Relaxed structures: P-3m1 CaMg2N2(0001) on C2/m Y2Si2O7(010)

6 cells of CaMg2N2(0001) on 2 of Y2Si2O7(010), with [11-20] along [100]; the film is strained by +1.3% and −2.7% in the plane and +0.7% along its normal. The learned potential PET-MAD placed the film on the substrate, for up to three pairs of terminations. DFT then relaxed up to 6 Å on each side of the interface, with the rest of the substrate held and the rest of the film rigid, and the same atoms of each slab alone.

The interface (18 Ca, 36 Mg, 36 N, 70 O, 20 Si and 20 Y atoms), relaxed in r2SCAN+rVV10:
200
Lattice="-1.3984 6.7325 0 -9.4354 0 0 0 0 53.76" pbc="T T F"
O -8.574 1.823 7.147
O -3.856 1.823 7.147
Y -5.419 3.368 7.095
Y -0.701 3.368 7.095
O -6.982 4.914 7.145
O -2.265 4.914 7.145
O -7.079 0 8.52
O -2.361 0 8.52
Si -7.799 1.46 8.516
Si -3.081 1.46 8.516
Si -7.755 5.273 8.515
Si -3.037 5.273 8.515
O -6.536 2.505 8.672
O -1.819 2.505 8.672
O -9.018 4.228 8.673
O -4.3 4.228 8.673
O -8.73 1.572 9.868
O -4.012 1.572 9.868
O -6.823 5.163 9.867
O -2.105 5.163 9.867
Y -5.418 3.368 10.396
Y -0.701 3.368 10.396
Y -4.718 0.002 11.307
Y 0 0.002 11.307
O -6.135 1.765 11.753
O -1.417 1.765 11.753
O -9.418 4.969 11.754
O -4.7 4.969 11.754
O -8.261 0.807 13.083
O -3.543 0.807 13.083
Si -7.061 1.897 13.083
Si -2.344 1.897 13.083
O -7.776 3.366 13.083
O -3.058 3.366 13.083
Si -8.49 4.835 13.083
Si -3.773 4.835 13.083
O -7.291 5.925 13.083
O -2.573 5.925 13.083
O -6.137 1.777 14.423
O -1.419 1.777 14.423
O -9.415 4.956 14.423
O -4.697 4.956 14.423
Y -4.718 0 14.822
Y 0 0 14.822
Y -5.417 3.366 15.826
Y -0.699 3.366 15.826
O -8.715 1.589 16.225
O -3.998 1.589 16.225
O -6.836 5.143 16.225
O -2.118 5.143 16.225
O -7.077 0 17.565
O -2.359 0 17.565
Si -7.791 1.469 17.565
Si -3.073 1.469 17.565
O -6.591 2.559 17.565
O -1.874 2.559 17.565
O -8.96 4.174 17.565
O -4.242 4.174 17.565
Si -7.76 5.263 17.565
Si -3.043 5.263 17.565
O -8.715 1.589 18.905
O -3.998 1.589 18.905
O -6.836 5.143 18.905
O -2.118 5.143 18.905
Y -5.417 3.366 19.304
Y -0.699 3.366 19.304
Y -4.718 0 20.309
Y 0 0 20.309
O -6.137 1.777 20.708
O -1.419 1.777 20.708
O -9.415 4.956 20.708
O -4.697 4.956 20.708
O -8.261 0.807 22.048
O -3.543 0.807 22.048
Si -7.061 1.897 22.048
Si -2.344 1.897 22.048
O -7.776 3.366 22.048
O -3.058 3.366 22.048
Si -8.49 4.835 22.048
Si -3.773 4.835 22.048
O -7.291 5.925 22.048
O -2.573 5.925 22.048
O -1.428 1.701 23.364
O -6.083 1.822 23.361
O -9.471 4.901 23.364
O -4.693 5.03 23.358
Y -4.696 0.077 23.817
Y -1.416 6.655 23.818
Y -0.953 3.287 24.778
Y -5.186 3.436 24.761
O -2.322 5.052 25.241
O -3.844 1.68 25.289
O -6.585 5.22 25.294
O -8.999 1.475 25.37
O -6.638 2.546 26.042
O -8.992 4.247 26.069
O -7.031 0.015 26.265
Si -7.766 1.452 26.412
Si -7.781 5.268 26.37
O -2.39 -0.001 26.664
Si -3.077 1.473 26.75
Si -3.077 5.273 26.705
O -1.835 2.544 26.834
O -4.294 4.18 26.815
O -7.424 4.839 27.908
O -1.992 5.228 27.923
O -4.099 1.521 28.028
O -8.028 1.831 27.99
Y -5.857 3.091 28.033
Y -9.771 3.699 28.052
Mg -3.79 0.4 29.907
Mg -7.309 1.23 29.947
Mg -7.625 4.838 29.922
Mg -1.875 5.828 29.901
N -6.242 3.186 30.265
Mg -4.124 3.608 30.252
N -9.714 4.184 30.268
Mg -1.104 2.26 30.428
N -3.775 5.509 30.79
N -7.177 6.626 30.789
N -9.147 0.858 30.892
N -3.026 2.079 31.002
Ca -5.761 5.152 32.246
Ca -5.095 1.669 32.273
Ca -9.153 6.167 32.252
Ca -1.749 0.46 32.385
Ca -8.435 2.77 32.358
Ca -2.442 3.948 32.483
N -7.148 1.294 33.925
N -7.844 4.632 33.912
N -3.776 0.138 33.977
N -1.07 2.417 33.953
N -4.455 3.528 33.953
N -1.798 5.746 34.004
Mg -9.143 0.91 34.503
Mg -3.097 2.023 34.506
Mg -6.446 3.179 34.503
Mg -9.826 4.296 34.536
Mg -7.174 6.53 34.492
Mg -3.815 5.406 34.562
Mg -3.775 0.145 36.226
Mg -7.153 1.267 36.226
Mg -1.096 2.389 36.226
Mg -4.474 3.511 36.226
Mg -7.852 4.633 36.226
Mg -1.795 5.755 36.226
N -9.152 0.913 36.788
N -3.095 2.035 36.788
N -6.473 3.157 36.788
N -9.851 4.279 36.788
N -3.794 5.401 36.788
N -7.172 6.523 36.788
Ca -1.747 0.528 38.414
Ca -5.125 1.65 38.414
Ca -8.504 2.772 38.414
Ca -2.446 3.894 38.414
Ca -5.825 5.016 38.414
Ca -9.203 6.138 38.414
N -3.779 0.142 40.042
N -7.157 1.265 40.042
N -1.1 2.387 40.042
N -4.478 3.509 40.042
N -7.856 4.631 40.042
N -1.799 5.753 40.042
Mg -9.156 0.91 40.603
Mg -3.099 2.032 40.603
Mg -6.477 3.155 40.603
Mg -9.855 4.277 40.603
Mg -3.798 5.399 40.603
Mg -7.176 6.521 40.603
Mg -3.787 0.131 42.301
Mg -7.165 1.254 42.301
Mg -1.108 2.376 42.301
Mg -4.486 3.498 42.301
Mg -7.864 4.62 42.301
Mg -1.807 5.742 42.301
N -9.165 0.899 42.85
N -3.108 2.021 42.85
N -6.486 3.143 42.85
N -9.864 4.265 42.85
N -3.807 5.387 42.85
N -7.185 6.509 42.85
Ca -1.778 0.498 44.484
Ca -5.156 1.62 44.484
Ca -8.534 2.742 44.484
Ca -2.477 3.864 44.484
Ca -5.855 4.986 44.484
Ca -9.234 6.108 44.484
N -3.83 0.101 46.094
N -7.208 1.223 46.094
N -1.151 2.345 46.094
N -4.529 3.467 46.094
N -7.908 4.589 46.094
N -1.85 5.711 46.094
Mg -9.216 0.862 46.691
Mg -3.159 1.984 46.691
Mg -6.537 3.106 46.691
Mg -9.916 4.228 46.691
Mg -3.858 5.35 46.691
Mg -7.237 6.472 46.691

The strained slab of P-3m1 CaMg2N2(0001) alone (18 Ca, 36 Mg and 36 N atoms), relaxed in r2SCAN+rVV10:
90
Lattice="-1.3984 6.7325 0 -9.4354 0 0 0 0 30.24" pbc="T T F"
Mg -3.708 0.185 6.84
Mg -7.087 1.308 6.84
Mg -1.029 2.43 6.84
Mg -4.408 3.552 6.84
Mg -7.786 4.674 6.84
Mg -1.728 5.796 6.84
N -9.096 0.944 7.449
N -3.039 2.066 7.449
N -6.417 3.188 7.449
N -9.795 4.311 7.449
N -3.738 5.433 7.449
N -7.116 6.555 7.449
Ca -1.707 0.55 9.043
Ca -5.085 1.672 9.042
Ca -8.463 2.794 9.043
Ca -2.406 3.916 9.042
Ca -5.785 5.038 9.043
Ca -9.162 6.16 9.043
N -3.762 0.148 10.664
N -7.14 1.27 10.664
N -1.083 2.392 10.664
N -4.461 3.514 10.664
N -7.839 4.637 10.664
N -1.782 5.759 10.664
Mg -9.142 0.914 11.226
Mg -3.085 2.036 11.226
Mg -6.463 3.158 11.226
Mg -9.841 4.28 11.226
Mg -3.784 5.402 11.226
Mg -7.162 6.524 11.226
Mg -3.771 0.139 12.931
Mg -7.15 1.261 12.931
Mg -1.092 2.383 12.931
Mg -4.471 3.505 12.931
Mg -7.849 4.627 12.931
Mg -1.792 5.75 12.931
N -9.149 0.907 13.493
N -3.092 2.029 13.493
N -6.47 3.151 13.493
N -9.848 4.273 13.493
N -3.791 5.395 13.493
N -7.169 6.517 13.493
Ca -1.744 0.522 15.119
Ca -5.122 1.644 15.119
Ca -8.5 2.766 15.119
Ca -2.443 3.888 15.119
Ca -5.821 5.01 15.119
Ca -9.2 6.133 15.119
N -3.776 0.137 16.747
N -7.154 1.259 16.747
N -1.097 2.381 16.747
N -4.475 3.503 16.747
N -7.853 4.625 16.747
N -1.796 5.747 16.747
Mg -9.152 0.905 17.308
Mg -3.095 2.027 17.308
Mg -6.473 3.149 17.308
Mg -9.852 4.271 17.308
Mg -3.795 5.393 17.308
Mg -7.173 6.515 17.308
Mg -3.783 0.126 19.006
Mg -7.162 1.248 19.006
Mg -1.104 2.37 19.006
Mg -4.482 3.492 19.006
Mg -7.861 4.614 19.006
Mg -1.803 5.736 19.006
N -9.161 0.893 19.555
N -3.104 2.015 19.555
N -6.482 3.137 19.555
N -9.861 4.259 19.555
N -3.803 5.381 19.555
N -7.181 6.503 19.555
Ca -1.775 0.492 21.189
Ca -5.153 1.614 21.189
Ca -8.531 2.736 21.189
Ca -2.474 3.858 21.189
Ca -5.852 4.981 21.189
Ca -9.23 6.103 21.189
N -3.827 0.095 22.799
N -7.205 1.217 22.799
N -1.148 2.339 22.799
N -4.526 3.461 22.799
N -7.904 4.583 22.799
N -1.847 5.705 22.799
Mg -9.213 0.856 23.396
Mg -3.156 1.978 23.396
Mg -6.534 3.1 23.396
Mg -9.912 4.222 23.396
Mg -3.855 5.344 23.396
Mg -7.233 6.466 23.396
